Sr2SeI2 (R-3m)

Sr2SeI2 was built from Sr2TeI2 (R-3m; itself a constructed crystal) by replacing Te by Se.

Structure relaxed by HSE06+D3 in the program VASP. Also run on that structure: mBJ (VASP). Relaxed separately: r2SCAN+D3(BJ) (our DFT code) and the machine-learned potential SevenNet-0+D3(BJ).

Computing times, on virtual CPUs of a shared AMD EPYC server
Method | k-points | One run
HSE06+D3 (VASP) | 3×3×3 | not given
r2SCAN+D3(BJ) (our DFT code) | 6×6×6 | 27 s on 1 CPU
mBJ (VASP) | 6×6×6 | not given
DD-RSH-CAM (our DFT code) | 4×4×4 | 71 s on 2 CPUs
SevenNet-0+D3(BJ) | n/a | under 1 s on 1 CPU
One run is the wall time to compute the 5-atom cell from scratch, at fixed geometry with those k-points, plus any analysis of its bands, orbitals and charges, which differs between methods. One run of DD-RSH-CAM (our DFT code) leaves out the run for its permittivity. Semilocal runs correct the energies, forces and stresses of HSE06+D3 (VASP) for a coarse k-mesh, and a single run's time leaves them out.

Spin-orbit coupling is left out of the properties listed below, though the crystal holds I. The formation energy's elemental references include the I2 molecule. HSE06+D3 (VASP): In tests on layered crystals, this functional mostly had a layer's own lattice within 1%, but put the layers 2 to 3% too far apart. The HSE06+D3 k-mesh is coarse, which can put its gap about 0.1 eV off.

data_Sr2SeI2
_symmetry_space_group_name_H-M 'R-3m'
_symmetry_Int_Tables_number 166
_cell_length_a 4.576
_cell_length_b 4.576
_cell_length_c 32.603
_cell_angle_alpha 90
_cell_angle_beta 90
_cell_angle_gamma 120
loop_
_atom_site_label
_atom_site_fract_x
_atom_site_fract_y
_atom_site_fract_z
Sr1 0 0 0.3873
Se1 0 0 0
I1 0 0 0.2215

Sr has 3 I at 3.25 and 3 Se at 3.17 Å.

Property | HSE06+D3 | r2SCAN+D3(BJ) | SevenNet-0+D3(BJ) | mBJ
Band gap (eV) | 3.90 | 3.37 | n/a | 3.88
Formation energy (eV/atom) | n/a | −2.271 | −2.072 | n/a
Volume per atom (Å³) | 39.41 | 38.71 | 37.90 | n/a
Bulk modulus (GPa) | 14 | 18 | 17 | n/a
Harmonic-mean electron mass (m_e) | n/a | 0.782 | n/a | 0.881
Harmonic-mean hole mass (m_e) | n/a | 0.72 | n/a | 1.02

In HSE06+D3 the gap is indirect; the valence edge is mainly I p and Se p. The hybrid DD-RSH-CAM in our DFT code disagrees on the band gap, giving 4.88 eV. The cohesive energies that follow leave out zero-point motion and spin-orbit coupling. Auxiliary-field quantum Monte Carlo (AFQMC, in our DFT code with VASP) gives a cohesive energy of 3.87 ± 0.09 eV/atom at the HSE06+D3 geometry, while PBEsol gives 3.79, r2SCAN gives 3.83, Hartree-Fock gives 2.84 and the RPA on Hartree-Fock's orbitals gives 3.67.

At 0 K, rVV10 in the program Quantum ESPRESSO finds no imaginary vibration at the zone centre.